Relaxed surfaces of Ta2Be3 (P-3m1)

Miller indices refer to the conventional cell with roughly a = 4.7 Å, c = 16.2 Å. A slab's termination, or an adsorbate's site, needn't be the most stable one. Unless it was free, the lattice is the bulk crystal's, which may come from another functional.

A (0001) slab (15 Be and 10 Ta atoms), relaxed in RPBE with the first 13 atoms held:
25
Lattice="4.7249 0 0 -2.3624 4.0918 0 0 0 29.9658" pbc="T T F"
Ta 0 0 6.27
Ta 0 2.728 7.515
Ta 2.362 1.364 7.565
Ta 0 0 8.731
Be -1.165 2.055 9.945
Be 1.165 2.055 9.945
Be 0 4.073 9.945
Ta 0 0 11.419
Be 2.362 1.364 11.817
Ta 0 2.728 12.322
Be 1.182 0.683 13.722
Be 3.543 0.683 13.722
Be 2.362 2.727 13.722
Ta 0 2.728 15.151
Be 0 0 15.608
Ta 2.362 1.364 16.055
Be 0 1.35 17.469
Be -1.193 3.417 17.469
Be 1.193 3.417 17.469
Ta 2.362 1.364 18.919
Be 0 2.728 19.304
Ta 0 0 19.897
Be -1.164 2.056 21.018
Be 1.164 2.056 21.018
Be 0 4.071 21.018

A (0001) slab (15 Be and 10 Ta atoms), relaxed in RPBE with the first 15 atoms held:
25
Lattice="4.7249 0 0 -2.3624 4.0918 0 0 0 29.9658" pbc="T T F"
Be -1.164 2.056 6.431
Be 1.164 2.056 6.431
Be 0 4.072 6.431
Ta 0 0 7.555
Be 0 2.728 8.142
Ta 2.362 1.364 8.533
Be 0 1.365 9.977
Be -1.18 3.409 9.977
Be 1.18 3.409 9.977
Ta 2.362 1.364 11.4
Be 0 0 11.86
Ta 0 2.728 12.321
Be 1.182 0.683 13.743
Be 3.543 0.683 13.743
Be 2.362 2.727 13.743
Ta 0 2.728 15.145
Be 2.362 1.364 15.641
Ta 0 0 16.069
Be -1.166 2.054 17.492
Be 1.166 2.054 17.492
Be 0 4.075 17.492
Ta 0 0 18.736
Ta 2.362 1.364 19.89
Ta 0 2.728 19.937
Ta 0 0 21.191

A (0001) slab with H added as an adsorbate (45 Be, 1 H and 30 Ta atoms), relaxed in RPBE with the first 39 atoms held:
76
Lattice="0 8.1837 0 -7.0873 4.0918 0 0 0 29.9658" pbc="T T F"
Ta 0 0 6.27
Ta -2.362 4.092 6.27
Ta -4.725 8.184 6.27
Ta -4.725 2.728 7.515
Ta 0 2.728 7.515
Ta -2.362 6.82 7.515
Ta -2.362 1.364 7.565
Ta -4.725 5.456 7.565
Ta 0 5.456 7.565
Ta 0 0 8.731
Ta -2.362 4.092 8.731
Ta -4.725 8.184 8.731
Be -3.56 2.055 9.945
Be -1.165 2.055 9.945
Be -4.725 4.073 9.945
Be 0 4.073 9.945
Be -5.922 6.147 9.945
Be -3.527 6.147 9.945
Be -1.198 6.147 9.945
Be -2.362 8.165 9.945
Be -5.89 10.239 9.945
Ta 0 0 11.419
Ta -2.362 4.092 11.419
Ta -4.725 8.184 11.419
Be -2.362 1.364 11.817
Be -4.725 5.456 11.817
Be 0 5.456 11.817
Ta -4.725 2.728 12.322
Ta 0 2.728 12.322
Ta -2.362 6.82 12.322
Be -1.182 0.683 13.722
Be -2.362 2.727 13.722
Be -5.905 4.774 13.722
Be -3.545 4.774 13.722
Be -1.18 4.774 13.722
Be -4.725 6.819 13.722
Be 0 6.819 13.722
Be -5.907 8.866 13.722
Be -3.543 8.866 13.722
Ta -4.725 2.728 15.143
Ta -7.086 6.819 15.146
Ta -2.361 6.819 15.146
Be -7.085 4.09 15.606
Be -2.361 4.093 15.608
Be -4.725 8.182 15.608
Ta -2.362 1.364 16.056
Ta -4.724 5.453 16.055
Ta -7.085 9.549 16.055
Be -5.92 3.418 17.468
Be -3.531 3.415 17.468
Be -1.195 3.415 17.471
Be -7.084 5.444 17.476
Be -2.36 5.44 17.471
Be -5.891 7.508 17.471
Be -3.555 7.511 17.471
Be -1.169 7.504 17.476
Be -4.723 9.534 17.468
Ta -2.361 1.363 18.909
Ta -4.73 5.448 18.91
Ta -7.083 9.556 18.91
Be -4.714 2.722 19.283
Be -0.002 2.741 19.298
Be -2.375 6.815 19.298
Ta -7.074 4.084 19.939
Ta -2.376 4.087 19.898
Ta -4.728 8.198 19.898
Be -3.54 2.044 20.999
Be -1.165 2.064 21.015
Be -4.738 4.065 21.023
Be -0.017 4.079 21.013
Be -1.232 6.12 21.004
Be -5.916 6.19 21.004
Be -3.541 6.159 21.013
Be -2.369 8.161 21.015
Be -5.889 10.254 21.023
H -6.111 3.528 21.615

A (0001) slab with H added as an adsorbate (45 Be, 1 H and 30 Ta atoms), relaxed in RPBE with the first 39 atoms held:
76
Lattice="0 8.1837 0 -7.0873 4.0918 0 0 0 29.9658" pbc="T T F"
Ta 0 0 6.27
Ta -2.362 4.092 6.27
Ta -4.725 8.184 6.27
Ta -4.725 2.728 7.515
Ta 0 2.728 7.515
Ta -2.362 6.82 7.515
Ta -2.362 1.364 7.565
Ta -4.725 5.456 7.565
Ta 0 5.456 7.565
Ta 0 0 8.731
Ta -2.362 4.092 8.731
Ta -4.725 8.184 8.731
Be -3.56 2.055 9.945
Be -1.165 2.055 9.945
Be -4.725 4.073 9.945
Be 0 4.073 9.945
Be -5.922 6.147 9.945
Be -3.527 6.147 9.945
Be -1.198 6.147 9.945
Be -2.362 8.165 9.945
Be -5.89 10.239 9.945
Ta 0 0 11.419
Ta -2.362 4.092 11.419
Ta -4.725 8.184 11.419
Be -2.362 1.364 11.817
Be -4.725 5.456 11.817
Be 0 5.456 11.817
Ta -4.725 2.728 12.322
Ta 0 2.728 12.322
Ta -2.362 6.82 12.322
Be -1.182 0.683 13.722
Be -2.362 2.727 13.722
Be -5.905 4.774 13.722
Be -3.545 4.774 13.722
Be -1.18 4.774 13.722
Be -4.725 6.819 13.722
Be 0 6.819 13.722
Be -5.907 8.866 13.722
Be -3.543 8.866 13.722
Ta -4.73 2.731 15.139
Ta -7.084 6.822 15.148
Ta -2.362 6.816 15.148
Be -0.004 0.002 15.606
Be -2.365 4.091 15.605
Be -4.725 8.187 15.605
Ta -2.366 1.366 16.04
Ta -4.728 5.456 16.063
Ta -0.001 5.458 16.063
Be -0.003 1.348 17.477
Be -5.917 3.416 17.47
Be -3.538 3.427 17.47
Be -1.195 3.419 17.472
Be -2.363 5.445 17.473
Be -5.897 7.508 17.473
Be -3.558 7.509 17.472
Be -1.169 7.512 17.477
Be -4.737 9.534 17.47
Ta -2.387 1.378 18.861
Ta -4.731 5.456 18.919
Ta -0.004 5.461 18.919
Be -4.732 2.732 19.296
Be -0.011 2.716 19.314
Be -2.358 6.835 19.314
Ta -2.363 4.073 19.895
Ta -4.709 8.193 19.895
Ta -0.026 0.015 19.951
Be -1.167 2.038 21.026
Be -3.573 2.063 21.003
Be -4.711 4.069 21.025
Be -3.521 6.138 21.01
Be -1.211 6.103 21.008
Be -5.891 6.181 21.008
Be -7.076 8.164 21.01
Be -2.349 8.176 21.026
Be -5.88 10.229 21.025
H -0.951 0.549 21.615

A (0001) slab with CO added as an adsorbate (45 Be, 1 C, 1 O and 30 Ta atoms), relaxed in RPBE with the first 45 atoms held:
77
Lattice="0 8.1837 0 -7.0873 4.0918 0 0 0 29.9658" pbc="T T F"
Be -3.561 2.056 6.431
Be -1.164 2.056 6.431
Be -4.725 4.072 6.431
Be 0 4.072 6.431
Be -5.923 6.148 6.431
Be -3.527 6.148 6.431
Be -1.198 6.148 6.431
Be -2.362 8.164 6.431
Be -5.889 10.239 6.431
Ta 0 0 7.555
Ta -2.362 4.092 7.555
Ta -4.725 8.184 7.555
Be -4.725 2.728 8.142
Be 0 2.728 8.142
Be -2.362 6.82 8.142
Ta -2.362 1.364 8.533
Ta -4.725 5.456 8.533
Ta 0 5.456 8.533
Be 0 1.365 9.977
Be -5.905 3.409 9.977
Be -3.545 3.409 9.977
Be -1.18 3.409 9.977
Be -2.362 5.457 9.977
Be -5.907 7.501 9.977
Be -3.543 7.501 9.977
Be -1.182 7.501 9.977
Be -4.725 9.549 9.977
Ta -2.362 1.364 11.4
Ta -4.725 5.456 11.4
Ta 0 5.456 11.4
Be 0 0 11.86
Be -2.362 4.092 11.86
Be -4.725 8.184 11.86
Ta -4.725 2.728 12.321
Ta 0 2.728 12.321
Ta -2.362 6.82 12.321
Be -1.182 0.683 13.743
Be -2.362 2.727 13.743
Be -5.905 4.774 13.743
Be -3.545 4.774 13.743
Be -1.18 4.774 13.743
Be -4.725 6.819 13.743
Be 0 6.819 13.743
Be -5.907 8.866 13.743
Be -3.543 8.866 13.743
Ta -2.369 6.824 15.15
Ta -7.084 6.822 15.156
Ta -4.728 10.909 15.15
Be 0.001 5.462 15.644
Be -2.359 9.544 15.642
Be -4.732 5.456 15.651
Ta -2.363 4.09 16.053
Ta -4.725 8.186 16.086
Ta -0.002 8.183 16.062
Be -1.164 2.033 17.492
Be -4.751 4.068 17.495
Be -5.926 6.136 17.509
Be -3.527 6.166 17.501
Be -1.189 6.159 17.499
Be -7.079 8.179 17.501
Be -2.361 8.167 17.494
Be -5.899 10.246 17.494
Be -3.565 10.226 17.495
Ta -2.365 4.096 18.712
Ta -4.735 8.172 18.806
Ta -0.008 8.187 18.798
Ta -4.683 5.432 19.871
Ta -2.339 6.848 19.932
Ta -2.363 9.547 19.857
Ta -7.078 9.575 19.879
Ta -4.724 10.901 19.912
Ta -0.051 2.754 19.96
Ta -2.322 4.143 21.178
Ta -4.763 8.069 21.329
Ta -6.882 4.344 21.429
C -5.834 6.218 21.701
O -6.176 5.518 22.878

A (0001) slab with CO added as an adsorbate (45 Be, 1 C, 1 O and 30 Ta atoms), relaxed in RPBE with the first 39 atoms held:
77
Lattice="0 8.1837 0 -7.0873 4.0918 0 0 0 29.9658" pbc="T T F"
Ta 0 0 6.27
Ta -2.362 4.092 6.27
Ta -4.725 8.184 6.27
Ta -4.725 2.728 7.515
Ta 0 2.728 7.515
Ta -2.362 6.82 7.515
Ta -2.362 1.364 7.565
Ta -4.725 5.456 7.565
Ta 0 5.456 7.565
Ta 0 0 8.731
Ta -2.362 4.092 8.731
Ta -4.725 8.184 8.731
Be -3.56 2.055 9.945
Be -1.165 2.055 9.945
Be -4.725 4.073 9.945
Be 0 4.073 9.945
Be -5.922 6.147 9.945
Be -3.527 6.147 9.945
Be -1.198 6.147 9.945
Be -2.362 8.165 9.945
Be -5.89 10.239 9.945
Ta 0 0 11.419
Ta -2.362 4.092 11.419
Ta -4.725 8.184 11.419
Be -2.362 1.364 11.817
Be -4.725 5.456 11.817
Be 0 5.456 11.817
Ta -4.725 2.728 12.322
Ta 0 2.728 12.322
Ta -2.362 6.82 12.322
Be -1.182 0.683 13.722
Be -2.362 2.727 13.722
Be -5.905 4.774 13.722
Be -3.545 4.774 13.722
Be -1.18 4.774 13.722
Be -4.725 6.819 13.722
Be 0 6.819 13.722
Be -5.907 8.866 13.722
Be -3.543 8.866 13.722
Ta -0.001 2.728 15.142
Ta -2.361 6.82 15.139
Ta -4.725 10.91 15.142
Be 0 0 15.606
Be -2.362 4.092 15.606
Be -4.725 8.184 15.606
Ta -4.727 5.454 16.054
Ta -0.001 5.458 16.058
Ta -2.361 9.546 16.058
Be -5.915 3.416 17.468
Be -3.533 3.422 17.474
Be -1.2 3.412 17.474
Be -7.087 5.445 17.468
Be -2.357 5.438 17.476
Be -5.89 7.505 17.474
Be -3.556 7.515 17.476
Be -1.175 7.505 17.466
Be -4.732 9.53 17.474
Ta -4.717 5.46 18.889
Ta -0.001 5.451 18.902
Ta -2.367 9.549 18.902
Be -0.004 2.737 19.296
Be -2.369 6.816 19.294
Be -4.719 10.904 19.296
Ta -2.37 4.091 19.898
Ta -4.729 8.178 19.898
Ta -7.074 4.099 19.998
Be -1.196 2.081 20.993
Be -4.695 4.067 21
Be -0.01 4.077 21.004
Be -3.525 6.149 21.001
Be -1.215 6.122 20.999
Be -5.913 6.176 21
Be -2.393 8.162 20.999
Be -5.884 10.2 20.993
Be -3.561 10.228 21.003
C -6.722 4.297 22.065
O -6.546 4.397 23.241

A (0001) slab (45 Be and 30 Ta atoms), relaxed in RPBE with the first 45 atoms held:
75
Lattice="0 8.1837 0 -7.0873 4.0918 0 0 0 29.9658" pbc="T T F"
Be -3.561 2.056 6.431
Be -1.164 2.056 6.431
Be -4.725 4.072 6.431
Be 0 4.072 6.431
Be -5.923 6.148 6.431
Be -3.527 6.148 6.431
Be -1.198 6.148 6.431
Be -2.362 8.164 6.431
Be -5.889 10.239 6.431
Ta 0 0 7.555
Ta -2.362 4.092 7.555
Ta -4.725 8.184 7.555
Be -4.725 2.728 8.142
Be 0 2.728 8.142
Be -2.362 6.82 8.142
Ta -2.362 1.364 8.533
Ta -4.725 5.456 8.533
Ta 0 5.456 8.533
Be 0 1.365 9.977
Be -5.905 3.409 9.977
Be -3.545 3.409 9.977
Be -1.18 3.409 9.977
Be -2.362 5.457 9.977
Be -5.907 7.501 9.977
Be -3.543 7.501 9.977
Be -1.182 7.501 9.977
Be -4.725 9.549 9.977
Ta -2.362 1.364 11.4
Ta -4.725 5.456 11.4
Ta 0 5.456 11.4
Be 0 0 11.86
Be -2.362 4.092 11.86
Be -4.725 8.184 11.86
Ta -4.725 2.728 12.321
Ta 0 2.728 12.321
Ta -2.362 6.82 12.321
Be -1.182 0.683 13.743
Be -2.362 2.727 13.743
Be -5.905 4.774 13.743
Be -3.545 4.774 13.743
Be -1.18 4.774 13.743
Be -4.725 6.819 13.743
Be 0 6.819 13.743
Be -5.907 8.866 13.743
Be -3.543 8.866 13.743
Ta -0.002 2.726 15.144
Ta -2.365 6.818 15.146
Ta -4.727 10.909 15.146
Be -4.727 5.454 15.641
Be -0.002 5.453 15.641
Be -2.364 9.547 15.641
Ta -2.365 4.089 16.071
Ta -4.728 8.18 16.073
Ta -0.002 8.182 16.073
Be -1.17 2.051 17.494
Be -4.729 4.072 17.494
Be -0.004 4.072 17.494
Be -5.925 6.142 17.492
Be -3.532 6.143 17.494
Be -1.2 6.143 17.496
Be -2.367 8.163 17.495
Be -5.895 10.235 17.495
Be -3.563 10.234 17.496
Ta -2.366 4.089 18.738
Ta -4.729 8.18 18.741
Ta -0.004 8.181 18.742
Ta -0.004 2.724 19.937
Ta -4.73 5.451 19.892
Ta -0.004 5.452 19.896
Ta -2.367 6.816 19.939
Ta -2.367 9.544 19.896
Ta -4.73 10.908 19.941
Ta -0.001 0.002 21.197
Ta -2.363 4.094 21.196
Ta -4.724 8.189 21.197
